Relaxed structures: amorphous Sb30Ge10Se36Te24

A learned potential made each cell by melting and quenching, and DFT then relaxed it at 0 K.

A cell of the glass, with its volume free (10 Ge, 30 Sb, 36 Se and 24 Te atoms), relaxed in r2SCAN+rVV10:
100
Lattice="14.7557 0 0 0 14.7557 0 0 0 14.7557" pbc="T T T"
Se 14.411 13.128 0.127
Se 6.678 11.242 0.181
Sb 5.36 6.101 0.693
Se 12.963 1.982 1.03
Sb 9.168 4.399 1.133
Sb 1.938 11.282 1.441
Se 1.01 4.607 1.557
Se 11.424 12.85 1.671
Te 3.778 13.531 1.671
Ge 2.334 6.954 2.143
Sb 12.232 10.227 2.147
Se 4.681 4.019 2.17
Se 0.405 8.554 2.18
Se 11.815 5.449 2.316
Se 10.036 8.927 2.305
Te 3.99 9.525 2.33
Ge 13.575 3.848 2.373
Sb 5.824 11.769 2.55
Te 7.978 14.313 2.496
Sb 13.608 14.443 2.463
Se 7.088 6.809 2.702
Te 8.354 3.066 3.649
Ge 6.425 4.76 3.647
Ge 10.218 13.534 3.634
Te 0.428 11.993 3.816
Te 1.199 1.247 3.86
Se 2.081 6.489 4.59
Te 11.615 0.638 4.689
Se 13.926 3.911 4.708
Sb 0.89 8.938 4.711
Sb 2.735 13.755 4.744
Sb 3.21 3.471 4.821
Sb 11.18 4.353 4.786
Se 10.182 11.586 5.021
Se 13.148 8.375 5.076
Te 4.928 1.194 5.228
Sb 4.843 7.55 5.452
Se 10.243 6.607 5.796
Se 5.472 4.916 5.877
Sb 6.889 10.621 5.989
Ge 0.056 1.518 6.445
Te 4.072 10.701 6.429
Se 7.172 8.188 6.651
Se 8.545 0.07 6.757
Ge 9.762 12.809 7.021
Te 1.884 3.471 7.334
Te 1.561 14.031 7.411
Ge 13.038 8.371 7.46
Sb 8.775 5.471 7.675
Te 13.801 5.875 7.721
Sb 3.145 8.239 7.73
Te 10.559 3.222 7.829
Sb 3.861 1.052 7.985
Se 10.998 9.408 8.12
Se 8.177 11.458 8.187
Se 11.685 13.212 8.348
Se 5.189 13.472 8.269
Te 0.126 9.993 8.421
Te 6.601 2.428 8.913
Sb 7.414 14.437 9.147
Te 13.523 1.947 9.729
Sb 12.195 4.599 9.697
Se 4.691 8.899 9.685
Se 9.761 6.653 9.773
Sb 12.052 11.065 9.847
Te 1.833 6.303 9.956
Se 5.567 5.371 10.288
Sb 7.689 9.422 10.498
Sb 10.969 0.916 10.564
Te 2.542 2.465 10.605
Ge 0.55 8.523 10.599
Sb 4.063 11.849 10.832
Te 0.692 13.52 11.242
Se 13.117 7.78 11.311
Sb 5.254 3.038 11.412
Se 6.61 11.661 11.361
Sb 4.02 7.091 11.626
Te 9.869 10.836 11.7
Sb 8.395 5.652 12.025
Ge 2.539 0.368 12.144
Se 4.616 14.051 12.235
Se 11.641 13.86 12.317
Te 10.699 3.089 12.46
Se 14.406 4.37 12.652
Sb 0.984 10.078 12.814
Te 6.983 8.027 12.906
Se 3.504 10.477 13.057
Sb 13.886 0.225 13.157
Se 3.583 4.773 13.48
Se 10.456 6.438 13.601
Te 7.327 0.745 13.675
Sb 13.761 6.765 13.665
Se 1.462 7.691 13.814
Ge 1.468 3.857 14.045
Se 6.982 4.354 14.298
Sb 9.895 8.947 14.343
Se 12.422 9.848 14.339
Te 1.96 1.332 14.531
Sb 8.501 13.103 14.709
Sb 9.804 1.692 14.751

A cell of the glass, with its volume free (10 Ge, 30 Sb, 36 Se and 24 Te atoms), relaxed in r2SCAN+rVV10:
100
Lattice="14.662 0 0 0 14.662 0 0 0 14.662" pbc="T T T"
Sb 2.183 12.468 0.275
Se 9.298 2.469 0.4
Se 13.341 2.964 0.439
Se 2.236 1.64 0.66
Se 5.729 3.045 0.717
Te 13.411 6.757 0.759
Se 4.381 11.128 0.912
Sb 8.385 8.117 1.015
Ge 14.595 1.118 1.151
Te 10.151 14.02 1.526
Sb 7.404 1.021 1.571
Se 7.541 10.597 1.64
Sb 12.65 12.218 1.58
Sb 4.846 6.15 1.693
Te 0.547 10.576 1.69
Sb 0.419 4.701 1.819
Te 10.539 5.471 1.84
Sb 3.047 8.536 2.005
Se 11.141 9.652 2.305
Sb 3.787 1.209 2.735
Ge 4.306 11.955 3.199
Se 14.232 0.59 3.435
Sb 13.696 8.177 3.352
Se 2.522 13.567 3.413
Se 1.4 6.854 3.472
Se 7.136 3.692 3.709
Te 7.505 7.702 3.75
Ge 8.771 5.318 3.788
Sb 12.218 2.193 3.884
Sb 9.167 10.245 3.868
Te 6.562 13.154 3.895
Ge 11.979 6.062 3.971
Se 2.746 3.182 4.074
Se 13.762 4.337 4.201
Te 3.765 9.786 4.502
Se 10.927 12.862 4.718
Se 8.955 1.094 5.251
Te 0.011 11.474 5.278
Se 4.14 6.516 5.516
Se 10.355 5.292 5.604
Sb 4.733 3.992 5.767
Se 11.033 9.065 5.8
Ge 12.142 11.18 5.886
Se 1.667 0.303 6.497
Te 0.367 8.703 6.528
Ge 6.241 13.481 6.489
Te 12.489 1.815 6.649
Te 6.773 9.282 6.881
Sb 10.272 14.226 6.948
Sb 0.779 2.656 7.049
Ge 7.84 2.106 7.113
Se 5.678 1.059 7.177
Se 4.389 12.156 7.206
Ge 14.313 13.587 7.201
Se 7.51 4.428 7.283
Se 0.146 6.061 7.362
Se 8.119 12.623 7.599
Sb 5.071 7.24 7.874
Sb 8.866 7.803 8.129
Sb 12.701 8.825 8.221
Se 12.297 11.495 8.256
Te 3.375 3.665 8.404
Te 11.441 5.497 8.907
Se 9.186 1.542 8.989
Te 3.389 9.189 9.141
Se 0.954 12.503 9.161
Sb 3.098 14.197 9.17
Sb 1.785 5.965 9.32
Sb 5.598 11.026 9.329
Se 9.78 9.738 9.65
Ge 0.266 2.173 9.693
Sb 9.047 4.112 9.74
Se 12.961 0.879 10.12
Te 7.198 6.963 10.381
Te 14.035 8.32 10.784
Se 2.018 1.165 11.005
Te 0.298 4.356 11.18
Te 4.622 12.985 11.227
Sb 11.94 11.989 11.407
Sb 14.445 13.648 11.35
Sb 12.333 6.025 11.534
Ge 8.628 8.825 11.532
Se 7.092 2.286 11.749
Te 9.802 13.84 11.806
Se 10.516 3.441 12.026
Se 4.248 4.669 12.357
Se 7.152 10.43 12.449
Te 1.738 11.219 12.405
Sb 4.839 2.204 13.044
Te 10.225 7.525 13.064
Sb 8.27 4.073 13.226
Te 2.747 8.007 13.243
Sb 0.143 9.169 13.645
Sb 11.079 0.84 13.853
Te 11.828 10.745 13.928
Sb 8.637 12.071 14.136
Te 6.448 13.965 14.224
Sb 2.814 5.447 14.367
Se 6.269 7.213 14.471
Se 13.921 13.924 14.474

A cell of the glass, with its volume free (10 Ge, 30 Sb, 36 Se and 24 Te atoms), relaxed in r2SCAN+rVV10:
100
Lattice="14.7363 0 0 0 14.7363 0 0 0 14.7363" pbc="T T T"
Se 11.243 3.1 0.068
Sb 12 8.043 0.346
Se 6.999 4.17 0.397
Ge 8.199 8.827 0.357
Te 3.335 4.156 0.542
Se 14.062 5.224 0.765
Sb 0.746 13.66 0.839
Ge 4.509 14.056 0.857
Sb 7.357 1.726 1.217
Te 9.798 13.813 1.162
Te 5.652 7.568 1.287
Sb 0.923 2.997 1.369
Se 9.952 6.588 1.394
Ge 7.795 12.062 1.394
Ge 12.149 12.639 1.461
Te 2.879 0.628 2.436
Se 5.995 13.202 2.529
Se 13.444 14.411 2.485
Se 1.278 11.672 2.56
Sb 7.181 5.605 2.681
Te 12.006 10.512 2.949
Te 8.583 10.293 3.128
Se 9.631 2.926 3.362
Se 14.545 7.814 3.434
Sb 12.343 2.803 3.491
Sb 5.884 9.43 3.489
Se 6.154 1.924 3.605
Sb 4.9 4.158 3.758
Se 12.005 5.172 4.534
Sb 1.453 13.374 4.534
Te 1.503 4.547 4.743
Te 3.201 7.672 4.726
Sb 14.395 10.137 4.827
Se 8.638 14.017 4.77
Ge 14.152 6.084 4.974
Se 7.185 7.71 4.957
Ge 9.48 1.47 5.202
Te 0.342 2.106 5.301
Sb 11.708 13.114 5.254
Se 3.386 11.665 5.431
Se 11.859 1.159 5.596
Te 10.835 8.643 6.02
Ge 2.103 9.655 6.199
Se 14.172 12.674 6.248
Se 5.707 4.553 6.254
Sb 5.203 7.079 6.606
Se 5.346 14.683 6.699
Te 7.049 11.118 6.879
Ge 13.247 8.959 7.065
Se 8.527 2.263 7.184
Sb 10.007 6.218 7.292
Se 14.276 6.785 7.26
Sb 7.801 13.9 7.271
Se 12.369 3.478 7.739
Sb 3.077 3.495 7.794
Ge 14.214 1.663 7.946
Sb 4.172 12.731 7.884
Te 11.035 13.075 7.936
Se 2.061 14.341 8.037
Sb 9.32 10.352 8.382
Se 2.632 9.5 8.561
Se 2.943 5.939 8.705
Te 8.33 7.669 9.048
Sb 10.562 1.891 9.136
Sb 12.059 5.633 9.249
Se 0.998 2.956 9.412
Te 12.861 9.599 9.598
Te 4.859 2.4 9.702
Sb 5.014 9.133 9.733
Sb 5.277 6.147 9.893
Sb 2.697 0.67 10.322
Te 9.769 4.306 10.419
Te 7.948 0.677 10.525
Se 8.059 10.788 10.825
Te 4.94 13.443 11.022
Sb 0.676 9.232 11.076
Se 12.822 1.586 11.179
Te 0.904 12.085 11.165
Se 10.928 12.953 11.521
Sb 9.88 8.789 11.819
Te 1.011 5.81 11.93
Ge 3.281 11.853 12.199
Sb 8.45 13.089 12.177
Te 3.89 9.29 12.322
Sb 3.094 3.879 12.441
Se 4.948 5.693 12.448
Se 11.768 6.682 12.803
Te 9.111 1.688 12.898
Se 7.877 7.503 12.857
Sb 11.655 0.202 13.047
Sb 13.216 3.711 13.128
Se 0.294 1.883 13.827
Sb 9.632 5.307 13.887
Te 14.671 9.164 13.869
Te 13.438 12.337 13.953
Se 5.649 0.719 14.102
Se 10.526 10.028 14.127
Se 6.903 10.979 14.267
Sb 1.298 6.716 14.558
Se 3.253 12.187 14.614

A cell of the glass, with its volume free (10 Ge, 30 Sb, 36 Se and 24 Te atoms), relaxed in r2SCAN+rVV10:
100
Lattice="14.7629 0 0 0 14.7629 0 0 0 14.7629" pbc="T T T"
Sb 7.777 2.451 0.176
Ge 7.444 10.271 0.242
Te 3.06 10.377 0.242
Te 9.901 13.547 0.296
Se 3.356 2.568 0.479
Se 9.742 9.763 0.588
Se 6.483 4.679 0.671
Sb 12.484 14.508 0.847
Te 11.641 3.093 0.993
Sb 9.255 7.22 1.123
Te 14.632 12.385 1.067
Ge 4.581 8.168 1.21
Sb 4.845 12.507 1.185
Sb 12.828 10.391 1.94
Te 6.64 0.592 2.04
Te 0.321 5.035 2.226
Se 6.538 10.89 2.372
Se 11.474 7.136 2.684
Se 1.948 0.267 2.913
Sb 2.868 3.278 3.042
Se 7.473 7.76 3.05
Sb 8.914 13.799 2.959
Sb 13.538 2.908 3.134
Se 8.853 4.246 3.068
Te 3.964 5.934 3.397
Se 10.499 1.019 3.56
Te 0.137 9.186 3.57
Sb 14.415 13.702 3.763
Se 3.588 11.595 3.905
Ge 10.531 5.498 4.103
Te 11.787 11.851 4.071
Se 5.243 2.583 4.37
Ge 7.159 5.577 4.423
Sb 3.874 14.174 4.482
Sb 1.447 6.245 4.735
Ge 8.758 9.052 4.867
Se 12.159 4.02 5.075
Sb 1.279 11.676 5.214
Sb 12.775 8.963 5.524
Se 6.473 9.007 5.943
Se 13.708 0.711 6.045
Sb 10.656 1.417 6.15
Te 1.707 3.715 6.155
Te 9.351 6.559 6.173
Te 6.852 13.351 6.167
Ge 4.304 3.457 6.349
Se 8.065 2.299 6.416
Te 2.874 8.395 6.597
Se 2.287 13.901 6.58
Te 13.673 6.545 6.839
Se 10.54 13.553 6.812
Se 5.495 5.349 7.23
Sb 5.452 11.002 7.203
Ge 6.718 0.838 7.638
Te 13.978 10.548 7.569
Se 10.044 10.243 7.844
Sb 12.967 13.853 7.863
Se 4.538 1.742 8.032
Ge 3.802 6.64 8.281
Sb 0.53 8.079 8.579
Sb 2.33 11.997 8.746
Sb 8.269 8.559 8.835
Sb 8.854 12.434 8.821
Sb 14.227 2.406 9.223
Se 2.011 5.355 9.208
Se 12.142 0.941 9.521
Se 6.699 10.526 9.518
Se 4.53 12.822 9.805
Se 7.388 0.275 9.864
Sb 10.47 4.212 9.918
Se 1.016 14.012 9.888
Se 7.439 4.355 10.1
Te 12.816 7.72 10.22
Se 4.627 7.779 10.221
Se 13.147 4.449 10.304
Sb 12.072 10.761 10.506
Sb 3.266 0.291 10.897
Ge 7.81 2.338 11.153
Te 1.51 10.134 11.151
Te 10.211 12.831 11.269
Te 9.237 8.625 11.469
Te 1.274 2.477 11.602
Sb 2.839 6.396 11.628
Se 10.07 2.434 11.87
Se 4.397 4.364 12.004
Sb 14.349 12.126 11.981
Sb 9.408 5.837 12.068
Sb 4.023 11.21 12.381
Se 6.387 1.574 12.928
Sb 13.529 7.905 12.882
Se 12.846 14.759 13.043
Se 12.516 10.404 13.128
Te 2.878 13.642 13.325
Se 11.469 6.565 13.741
Te 6.756 12.423 13.677
Te 13.403 3.834 13.797
Sb 0.127 1.425 13.936
Te 6.422 8.156 13.947
Ge 4.332 4.524 14.38
Se 3.076 6.536 14.669

A cell of the glass, with its volume free (10 Ge, 30 Sb, 36 Se and 24 Te atoms), relaxed in r2SCAN+rVV10:
100
Lattice="14.7818 0 0 0 14.7818 0 0 0 14.7818" pbc="T T T"
Se 4.122 14.77 0.026
Te 11.666 0.132 0.366
Sb 1.574 0.479 0.495
Se 7.084 9.135 0.571
Ge 12.714 12.315 0.913
Ge 6.527 11.416 1.04
Se 0.492 12.425 1.246
Se 4.194 11.563 1.326
Sb 3.509 8.065 1.426
Se 10.559 10.442 1.457
Se 1.551 6.309 1.604
Sb 9.248 13.797 1.598
Se 9.555 6.736 1.781
Te 7.544 1.292 1.854
Sb 7.243 5.388 2.024
Se 4.404 3.673 2.229
Sb 8.562 8.995 2.692
Ge 2.45 4.764 3.131
Te 12.964 8.068 3.137
Se 11.655 4.042 3.246
Se 7.33 12.028 3.212
Se 2.128 9.42 3.28
Sb 12.604 0.562 3.378
Se 12.269 12.7 3.531
Sb 5.677 14.566 3.504
Ge 2.049 1.107 3.556
Te 5.812 7.189 3.627
Se 0.716 3.21 3.686
Sb 4.411 10.494 3.83
Sb 0.132 12.02 3.775
Sb 11.046 6.395 4.333
Se 10.278 0.662 4.615
Ge 10.012 3.076 4.646
Te 7.701 4.307 4.561
Se 4.206 1.821 4.825
Te 3.268 12.802 5.056
Se 2.949 5.756 5.208
Te 0.242 14.599 5.16
Sb 14.726 7.94 5.369
Se 7.001 14.59 5.786
Sb 0.888 4.535 6.467
Se 3.48 9.086 6.513
Sb 6.669 12.006 6.494
Se 13.648 2.138 6.61
Te 12.984 6.104 6.576
Se 14.176 10.2 6.643
Se 10.667 9.038 6.671
Se 10.308 3.817 6.92
Se 7.076 8.957 6.965
Sb 4.757 1.032 7.279
Te 12.574 13.162 7.386
Sb 2.259 11.345 7.477
Se 6.436 2.928 7.842
Ge 12.181 0.938 7.946
Se 8.772 12.453 7.93
Sb 9.559 1.564 7.95
Sb 4.703 4.882 8.064
Te 2.655 2.936 8.226
Ge 12.231 10.172 8.248
Se 1.617 6.581 8.266
Ge 9.046 8.462 8.277
Sb 5.024 8.995 8.584
Te 4.848 11.9 8.837
Te 1.624 14.252 8.839
Se 8.689 6.156 8.853
Se 13.533 4.116 9.454
Sb 13.974 13.117 9.842
Ge 14.737 6.099 9.862
Te 12.803 7.886 9.855
Se 9.719 2.716 10.266
Se 9.344 9.404 10.422
Te 1.638 9.988 10.407
Sb 7.837 12.371 10.366
Se 6.69 14.769 10.39
Te 12.738 0.781 10.569
Te 5.218 5.129 10.857
Sb 7.617 7.14 11.026
Se 10.075 13.554 11.081
Te 3.528 2.12 11.353
Sb 2.914 14.148 11.421
Sb 14.505 3.112 11.711
Sb 8.691 0.869 11.797
Sb 11.197 5.64 11.981
Se 0.7 5.726 12.097
Sb 3.394 7.203 12.081
Sb 14.014 8.957 12.244
Te 5.333 9.439 12.29
Te 12.325 11.232 12.605
Sb 2.919 10.838 12.837
Se 8.756 5.762 12.923
Te 0.503 14.037 12.863
Sb 5.315 1.908 13.536
Te 12.238 3.473 13.455
Sb 10.239 9.647 13.796
Te 12.15 7.441 14.046
Te 7.904 12.741 14.047
Se 1.803 8.826 14.095
Se 4.654 6.063 14.154
Te 1.315 3.267 14.611
Ge 3.851 3.833 14.682

A cell of the glass, with its volume free (10 Ge, 30 Sb, 36 Se and 24 Te atoms), relaxed in r2SCAN+rVV10:
100
Lattice="14.8019 0 0 0 14.8019 0 0 0 14.8019" pbc="T T T"
Te 10.483 0.136 0.048
Se 4.51 12.414 0.066
Ge 4.175 1.53 0.309
Se 7.806 6.975 0.382
Te 1.575 9.699 0.546
Ge 6.295 10.92 0.472
Se 6.455 1.38 0.574
Se 3.625 3.8 0.87
Sb 10.306 5.378 1.085
Sb 11.007 9.219 1.219
Se 14.072 0.389 1.276
Sb 2.686 7.15 1.319
Se 13.258 7.92 1.549
Sb 0.868 2.474 1.576
Se 12.412 3.723 1.592
Ge 11.951 1.401 1.744
Se 5.154 9.26 1.769
Se 8.08 11.592 1.859
Ge 3.446 11.181 2.051
Te 2.703 0.258 2.168
Sb 5.977 3.72 2.333
Sb 14.104 11.89 2.641
Ge 7.491 6.686 2.745
Se 8.806 4.82 3.334
Te 11.506 11.033 3.315
Se 5.289 6.192 3.377
Se 1.286 6.815 3.491
Se 8.138 1.701 3.794
Se 0.323 3.049 4.033
Se 8.503 8.361 4.025
Sb 6.802 10.333 3.991
Te 11.509 0.577 4.195
Sb 2.424 4.607 4.345
Sb 4.488 1.146 4.426
Te 1.09 10.792 4.534
Sb 8.29 13.856 4.486
Sb 14.045 14.096 4.507
Te 5.477 13.324 4.778
Te 12.365 6.862 4.959
Sb 11.926 3.882 5.085
Sb 13.727 9.568 5.983
Te 8.775 11.162 5.988
Se 2.55 0.94 6.138
Ge 8.177 2.19 6.096
Te 4.717 9.097 6.317
Se 12.737 12.78 6.385
Te 5.817 3.249 6.661
Sb 10.318 7.563 6.914
Se 13.556 3.233 6.968
Te 9.76 4.078 6.987
Te 2.357 5.114 7.068
Sb 6.35 7.033 7.08
Te 8.805 14.709 7.139
Sb 14.38 5.827 7.548
Se 0.369 8.598 7.797
Te 11.332 9.992 8.033
Sb 6.679 10.914 8.011
Sb 3.825 1.806 8.262
Se 1.426 12.887 8.321
Sb 13.887 13.992 8.389
Se 7.728 8.58 8.749
Ge 11.621 2.075 8.798
Se 11.524 6.326 8.912
Te 4.796 14.083 8.961
Se 5.118 5.931 9.291
Sb 7.261 4.215 9.577
Te 8.718 11.774 10.011
Sb 12.567 8.437 10.06
Sb 7.118 0.282 10.208
Sb 0.615 11.23 10.164
Se 13.035 12.385 10.273
Te 14.509 5.285 10.371
Ge 13.514 2.824 10.474
Se 4.839 10.863 10.472
Se 0.69 1.364 10.603
Se 10.042 2.739 10.7
Te 10.623 0.271 10.884
Se 5.914 2.524 10.996
Sb 6.069 7.787 11.144
Te 1.821 8.222 11.069
Se 3.227 4.252 11.544
Te 8.251 6.027 11.627
Ge 6.729 11.712 11.664
Sb 10.4 8.615 12.057
Se 1.566 12.148 12.388
Ge 2.64 6.285 12.588
Sb 1.546 2.621 12.714
Se 12.874 2.891 12.838
Sb 3.22 10.144 12.802
Te 6.667 14.016 12.813
Sb 12.633 0.322 13.004
Se 3.308 0.726 13.067
Te 11.721 6.299 13.076
Se 7.331 10.032 13.293
Se 4.653 7.101 13.523
Te 11.969 10.528 13.62
Sb 13.917 8.053 13.83
Se 0.974 5.89 14.372
Se 9.213 3.513 14.515
Sb 6.832 4.545 14.465
